Relaxed structures from a DFT study of interstitial H near the interface of Si3N4 on Si(001)

They can include metastable forms and reference structures, such as a clean host or a free molecule. Learned potentials proposed many of the starting structures, and made any amorphous part.

A periodic cell (H37N144Si326, net moment 1 μB), relaxed in HSE06:
507
Lattice="11.5491 11.5491 0 -11.5491 11.5491 0 0.5542 0.4135 28.1478" pbc="T T T"
Si -4.988 8.942 0.035
Si 6.555 8.942 0.031
N -4.68 15.081 0.038
N 6.872 15.08 0.04
N -0.133 5.008 0.109
N -4.996 10.629 0.126
N 6.549 10.629 0.121
N -0.135 16.556 0.112
H 0.096 5.983 0.255
H 0.096 17.53 0.259
N -7.505 15.498 0.467
N 4.047 15.492 0.473
N -7.393 11.77 0.577
N 4.156 11.766 0.576
Si -1.838 12.002 0.799
Si 9.709 12.002 0.803
Si -1.619 4.551 0.982
Si -1.829 8.47 0.964
Si -1.622 16.1 0.985
Si -1.836 20.02 0.967
Si 2.492 3.466 1.144
Si 2.493 15.012 1.148
Si -9 11.52 1.24
Si 2.548 11.519 1.24
Si -5.905 15.354 1.214
Si 5.648 15.352 1.218
Si 2.822 19.275 1.35
Si 2.821 7.727 1.351
Si -5.905 11.41 1.413
Si 5.644 11.409 1.412
Si -6.334 7.834 1.558
Si 5.213 7.835 1.558
Si -1.582 2.368 2.217
Si -1.584 13.916 2.217
Si 2.129 5.663 2.349
Si 2.131 17.211 2.349
Si -1.772 6.391 2.372
Si -1.774 17.941 2.374
Si -5.658 5.81 2.513
Si -1.915 10.206 2.481
Si 9.633 10.207 2.484
Si -5.659 17.359 2.512
Si -9.381 9.642 2.586
Si 2.167 9.643 2.587
Si -5.559 13.468 2.573
Si 5.993 13.466 2.575
Si -9.275 13.36 2.704
Si 2.272 13.357 2.706
Si -5.831 9.68 2.935
Si 5.72 9.681 2.935
Si 0.188 6.063 3.701
Si -3.517 13.719 3.719
Si 8.036 13.717 3.722
Si 0.189 17.612 3.7
Si 0.208 2.16 3.782
Si -3.669 6.059 3.772
Si 0.1 9.892 3.768
Si 0.204 13.707 3.784
Si -3.67 17.608 3.772
Si 0.102 21.44 3.767
Si 3.971 5.778 3.887
Si 3.971 17.328 3.889
Si -3.722 9.857 3.953
Si 7.827 9.858 3.956
Si -7.4 13.485 4.058
Si 4.149 13.488 4.056
Si -7.705 9.742 4.227
Si 3.844 9.745 4.225
Si -3.619 4.087 5.114
Si 0.184 4.119 5.108
Si 0.167 7.936 5.14
Si -3.62 15.636 5.113
Si 0.183 15.667 5.108
Si 0.172 19.484 5.141
Si 0.172 0.238 5.185
Si -3.695 7.895 5.241
Si 7.857 7.896 5.241
Si -3.66 11.832 5.219
Si 0.163 11.786 5.189
Si 7.897 11.831 5.223
Si 3.952 7.708 5.316
Si -7.501 15.484 5.301
Si 4.049 15.485 5.302
Si 3.953 19.256 5.319
Si -7.542 11.679 5.497
Si 4.007 11.684 5.494
Si -1.72 4.071 6.511
Si -1.722 15.62 6.511
Si 2.064 4.043 6.56
Si -5.617 7.85 6.6
Si -1.741 7.873 6.551
Si 2.023 7.861 6.608
Si 5.933 7.852 6.595
Si -1.747 11.748 6.588
Si 9.819 11.749 6.587
Si -5.528 15.591 6.557
Si 2.063 15.594 6.561
Si 6.022 15.593 6.558
Si -1.735 19.421 6.55
Si 2.025 19.409 6.614
Si -5.535 11.745 6.685
Si -9.535 11.763 6.687
Si 2.012 11.771 6.68
Si 6.016 11.752 6.679
Si -1.734 2.166 7.91
Si -1.738 5.961 7.932
Si -1.76 9.794 7.934
Si 9.824 9.794 7.933
Si -1.743 13.714 7.91
Si -1.736 17.51 7.931
Si 2.04 2.166 7.983
Si -5.58 5.943 7.959
Si 2.053 5.946 7.953
Si 5.969 5.944 7.952
Si -9.479 9.781 7.976
Si -5.579 9.768 7.977
Si 2.065 9.788 7.962
Si 5.976 9.775 7.963
Si -5.573 13.707 7.977
Si 2.037 13.719 7.983
Si 5.979 13.712 7.978
Si 2.055 17.494 7.959
Si 0.138 2.164 9.344
Si 0.161 5.949 9.329
Si -3.661 5.965 9.31
Si 4.009 5.974 9.275
Si -7.53 9.79 9.309
Si -3.668 9.757 9.343
Si 0.149 9.783 9.318
Si 4.019 9.8 9.288
Si 7.905 9.778 9.305
Si -7.542 13.715 9.291
Si -3.643 13.713 9.312
Si 0.13 13.721 9.34
Si 4.008 13.722 9.289
Si 7.914 13.723 9.309
Si -3.661 17.513 9.303
Si 0.161 17.498 9.335
Si 4.01 17.521 9.284
Si 0.171 21.312 9.353
Si 0.174 0.194 10.63
Si 0.156 11.749 10.613
Si -7.533 11.751 10.601
Si -3.668 11.751 10.608
Si 4.016 11.754 10.588
Si 7.9 11.758 10.59
Si -3.665 4.084 10.712
Si 0.169 4.074 10.736
Si 3.998 4.086 10.669
Si -3.68 7.833 10.741
Si 0.149 7.863 10.698
Si 4.015 7.874 10.674
Si 7.901 7.865 10.688
Si -3.673 15.628 10.708
Si 0.16 15.627 10.738
Si 3.999 15.635 10.679
Si 0.178 19.381 10.747
Si 4.015 19.409 10.699
Si -5.607 11.797 11.936
Si 2.095 11.786 11.939
Si 5.957 11.804 11.906
Si 2.083 7.896 12.048
Si 5.956 7.898 12.024
Si -1.756 11.685 11.962
Si 9.801 11.687 11.962
Si -9.441 11.779 11.968
Si -5.64 15.652 12.032
Si 5.918 15.654 12.038
Si -1.747 4.08 12.087
Si 2.114 4.097 12.086
Si -5.633 7.845 12.101
Si -1.75 7.795 12.101
Si -1.76 15.63 12.087
Si 2.106 15.649 12.088
Si -1.758 19.343 12.099
Si 2.12 19.396 12.121
Si -1.755 9.768 13.347
Si 9.793 9.768 13.344
Si -5.576 9.885 13.283
Si 2.066 9.892 13.308
Si 5.985 9.908 13.259
Si -1.747 13.618 13.266
Si 9.809 13.619 13.268
Si -5.676 13.703 13.337
Si 2.142 13.677 13.346
Si 5.886 13.699 13.31
Si 2.076 21.42 13.334
Si 2.151 2.128 13.374
Si 5.94 6.001 13.448
Si 2.084 6.015 13.495
Si -1.735 5.922 13.591
Si -1.762 17.472 13.591
Si 2.136 17.493 13.598
Si 5.883 17.475 13.56
Si 4.044 10.151 14.529
Si -3.696 13.571 14.534
Si 7.857 13.578 14.528
Si 0.178 2.026 14.6
Si -7.504 10.014 14.586
Si 0.176 13.584 14.588
Si -3.684 9.736 14.675
Si 0.158 9.792 14.701
Si 7.864 9.757 14.669
Si 0.153 21.323 14.705
Si 4.03 6.319 14.761
Si -7.527 13.724 14.833
Si 4.025 13.796 14.781
Si -3.728 5.845 14.912
Si -3.758 17.4 14.918
Si 0.23 5.927 14.985
Si 0.203 17.475 14.977
Si 4.023 17.481 15.112
Si 4.117 8.375 15.922
Si -3.701 11.714 15.922
Si 7.856 11.732 15.927
Si -7.437 8.209 15.976
Si 0.093 11.735 16.011
Si 11.637 11.714 16.012
Si 0.206 3.782 16.115
Si -3.768 7.86 16.141
Si 7.769 7.88 16.131
Si 4.013 11.898 16.12
Si -3.716 15.28 16.091
Si 0.159 15.345 16.096
Si 7.876 15.293 16.081
Si 0.289 7.989 16.23
Si -7.536 11.8 16.161
Si 0.28 19.522 16.239
H 4.014 4.955 16.427
Si 3.997 15.382 16.571
Si -7.56 15.027 16.839
H -1.931 9.808 17.122
H 9.614 9.803 17.134
Si -1.737 3.155 17.284
Si -1.801 8.318 17.303
Si -1.863 12.228 17.277
Si 9.695 12.23 17.29
Si -1.764 14.702 17.282
Si -1.813 19.86 17.301
Si 5.902 8.546 17.436
Si 2.351 8.689 17.375
Si -9.585 11.74 17.416
Si -5.498 11.65 17.415
Si 6.028 11.714 17.382
Si 1.99 11.798 17.388
Si 2.345 20.201 17.399
Si -5.641 8.489 17.459
Si 6.175 14.769 17.648
Si -5.344 14.644 17.714
Si 1.807 14.862 17.728
Si 1.783 3.195 17.805
N -5.449 10.079 18.181
N 6.074 10.141 18.162
N 2.111 10.253 18.24
N -9.455 10.206 18.267
N 1.539 1.552 18.517
N 2.776 7.425 18.509
N -5.177 13.006 18.512
N 6.285 13.105 18.458
N 1.626 13.194 18.472
N 2.761 18.955 18.548
H 6.372 6.668 18.747
N -5.904 7.333 18.726
N 5.636 7.364 18.684
H -5.198 6.603 18.771
N -1.741 3.987 18.877
H 0.05 7.186 18.864
H -4.713 10.039 18.894
H 6.806 10.101 18.88
N -1.74 15.524 18.882
N 1.337 16.066 18.944
H 0.033 18.717 18.888
N 1.34 4.464 18.964
N -4.884 15.827 18.958
N 6.656 15.879 18.95
N 4.027 5.074 19.425
Si 4.178 6.812 19.378
N -0.404 9.881 19.432
Si -1.606 11.147 19.393
Si 9.918 11.131 19.411
N 4.017 16.625 19.438
Si 4.17 18.359 19.408
N -0.425 21.418 19.443
Si 1.37 7.332 19.511
Si 1.352 18.853 19.542
Si -1.712 8.709 19.616
Si -1.732 20.242 19.613
Si -3.316 4.06 19.678
Si -3.311 15.588 19.693
Si -0.22 4.214 19.774
Si 1.259 10.148 19.776
Si -0.214 15.781 19.764
Si 1.236 21.668 19.802
Si 0.795 12.911 20.042
Si 0.734 1.31 20.092
N 8.739 10.045 20.11
N -2.778 10.068 20.124
N -0.863 12.411 20.215
Si 6.422 13.239 20.22
Si -6.174 15.816 20.188
Si 5.375 15.84 20.193
Si 2.481 4.881 20.255
N 10.631 12.361 20.302
Si -5.097 13.202 20.258
Si 2.474 16.423 20.27
H -1.483 13.187 20.413
N 1.656 8.726 20.523
H 10.017 13.135 20.527
N -3.706 14.153 20.65
N 7.826 14.173 20.624
N 1.625 20.25 20.553
N 0.474 2.88 20.67
N -6.428 14.217 20.702
N 5.11 14.247 20.708
N 0.519 14.465 20.663
N 1.754 6.326 20.788
N -9.967 11.496 20.832
N 1.611 11.531 20.794
N 1.744 17.858 20.825
H -7.539 10.226 20.897
H 4.013 10.244 20.88
N -2.234 7.756 20.988
N -2.247 19.296 20.992
N -3.144 5.046 21.09
H 6.126 8.65 21.069
H -5.405 8.651 21.058
N -3.149 16.585 21.098
N 4.163 7.153 21.159
N 4.152 18.705 21.181
N -0.588 5.048 21.277
N -0.595 16.6 21.272
Si 2.589 7.713 21.51
N -5.539 12.095 21.54
N 6.003 12.111 21.509
Si 2.574 19.25 21.535
H -5.022 5.783 21.597
Si -3.18 9.211 21.601
Si 8.356 9.203 21.601
H -5.014 17.297 21.595
Si -1.939 6.144 21.689
N -4.906 9.217 21.74
N 6.631 9.219 21.744
N -5.767 16.626 21.657
N 5.789 16.646 21.663
Si -1.946 17.688 21.692
N 3.094 4.361 21.803
N 3.103 15.912 21.817
N -7.547 10.389 21.903
N 4.002 10.398 21.888
Si -3.231 15.13 22.014
Si 8.305 15.139 22.002
Si -0.302 3.471 22.056
Si -0.288 15.026 22.05
Si 4.29 5.688 22.197
Si -8.891 11.457 22.241
Si 2.663 11.471 22.223
Si -6.659 13.322 22.167
Si 4.895 13.337 22.163
Si 4.291 17.24 22.211
Si -5.835 10.558 22.312
Si 5.712 10.574 22.296
N -1.768 2.766 22.389
N -8.375 13.11 22.363
N 3.181 13.119 22.366
N -1.749 14.316 22.396
H 0.051 8.734 22.476
H 0.054 20.278 22.478
Si 2.509 3.095 22.831
H -0.525 11.577 22.811
H 11.025 11.566 22.813
Si 2.515 14.648 22.841
N -0.236 7.947 23.042
N 2.416 8.072 23.098
N -0.235 19.497 23.053
N 2.415 19.619 23.12
N 0.828 3.036 23.221
N -2.565 9.537 23.23
N 8.979 9.535 23.227
N 0.834 14.589 23.223
N -2.26 6.415 23.42
N -2.259 17.961 23.423
N -3.538 15.347 23.721
N 8.001 15.356 23.713
Si -1.723 8.079 23.827
N -9.449 10.833 23.815
N 2.096 10.837 23.793
N -0.654 11.529 23.819
N 10.894 11.524 23.821
N -6.105 13.565 23.823
N 5.448 13.573 23.821
Si -1.725 19.628 23.828
N 4.228 5.935 23.904
Si 1.116 7.418 23.925
N -3.317 12.487 23.874
N 8.229 12.488 23.872
Si -2.427 13.952 23.918
Si 9.109 13.959 23.913
N 4.228 17.485 23.916
Si 1.111 18.968 23.943
N -5.481 10.804 24.019
N 6.062 10.816 24.006
N 1.374 5.779 24.095
N 1.372 17.328 24.108
H 4.431 7.921 24.246
Si -2.312 11.073 24.187
Si 9.234 11.074 24.185
Si 2.668 9.247 24.297
H 4.429 19.466 24.263
Si 2.668 20.793 24.32
N 3.089 3.514 24.369
N 3.09 15.065 24.381
Si -3.151 5.323 24.484
H 0.617 5.267 24.536
Si -4.954 12.416 24.452
Si 6.593 12.421 24.451
H 0.616 16.813 24.547
Si -3.146 16.866 24.488
Si 2.841 5.188 24.742
N -7.25 8.822 24.703
N 4.299 8.827 24.684
Si 0.445 2.742 24.845
Si 0.808 11.54 24.771
Si 0.45 14.291 24.847
Si 2.841 16.739 24.752
Si 0.803 23.087 24.779
N -4.501 6.288 24.897
N -4.5 17.831 24.894
Si 5.497 5.631 25.014
Si 5.499 17.18 25.023
N -1.262 2.519 25.074
N -1.255 14.062 25.083
Si -7.079 14.33 25.071
Si 4.474 14.332 25.075
N 1.406 8.436 25.308
Si -5.986 9.759 25.301
Si 5.561 9.764 25.287
N 1.403 19.982 25.327
N 1.3 1.482 25.539
N -1.445 8.398 25.549
N 1.307 13.03 25.535
N -1.45 19.947 25.551
N -6.316 15.681 25.787
N 5.238 15.681 25.794
N 0.406 4.083 25.906
N -2.738 10.828 25.861
N 8.807 10.828 25.858
N 0.41 15.629 25.912
N -2.426 4.888 26.016
N -2.421 16.435 26.02
N 0.353 10.713 26.143
N -4.97 12.545 26.194
N 6.579 12.546 26.192
N 0.344 22.264 26.151
Si -1.235 3.725 26.255
N -4.563 8.829 26.29
N 6.984 8.829 26.283
Si 0.119 9.039 26.25
N -7.618 13.266 26.317
N 3.935 13.265 26.318
Si -1.231 15.271 26.261
Si 0.112 20.589 26.259
Si 6.771 7.063 26.444
Si -2.724 9.217 26.356
Si 8.82 9.218 26.355
N 2.819 5.329 26.483
Si -4.775 7.064 26.45
N -6.79 10.565 26.539
N 4.758 10.564 26.529
N 2.822 16.879 26.493
N 5.193 6.511 26.558
N 5.198 18.058 26.569
Si -9.235 13.259 26.945
Si 2.318 13.259 26.944
H -7.514 10.031 26.997
H 4.034 10.028 26.985
Si -3.546 11.928 27.038
Si 8.003 11.927 27.036
Si -6.506 12.171 27.006
Si 5.045 12.167 27.006
Si 4.444 5.056 27.066
Si 4.447 16.603 27.074
Si 1.427 4.566 27.163
Si 1.429 16.113 27.169
H -1.293 3.246 27.637
H -1.286 14.796 27.645
Si -2.959 5.082 27.684
N -3.757 6.579 27.7
Si -2.96 16.632 27.685
N -3.762 18.127 27.696
Si 0.45 11.074 27.821
Si 0.447 22.624 27.828
N 2.075 3.178 27.941
N -2.516 12.868 27.906
N 9.032 12.865 27.907
N 2.077 14.724 27.943
N 0.052 9.251 28.018
N -9.514 11.883 28.003
N 2.037 11.881 28.001
N 0.048 20.801 28.025
H -3.163 7.312 28.074
H 2.996 8.327 28.069
N -2.706 8.992 28.063
N 8.838 8.992 28.063
H -3.79 14.527 28.131
H 7.762 14.526 28.132
H -3.17 18.862 28.072
H 2.997 19.874 28.068
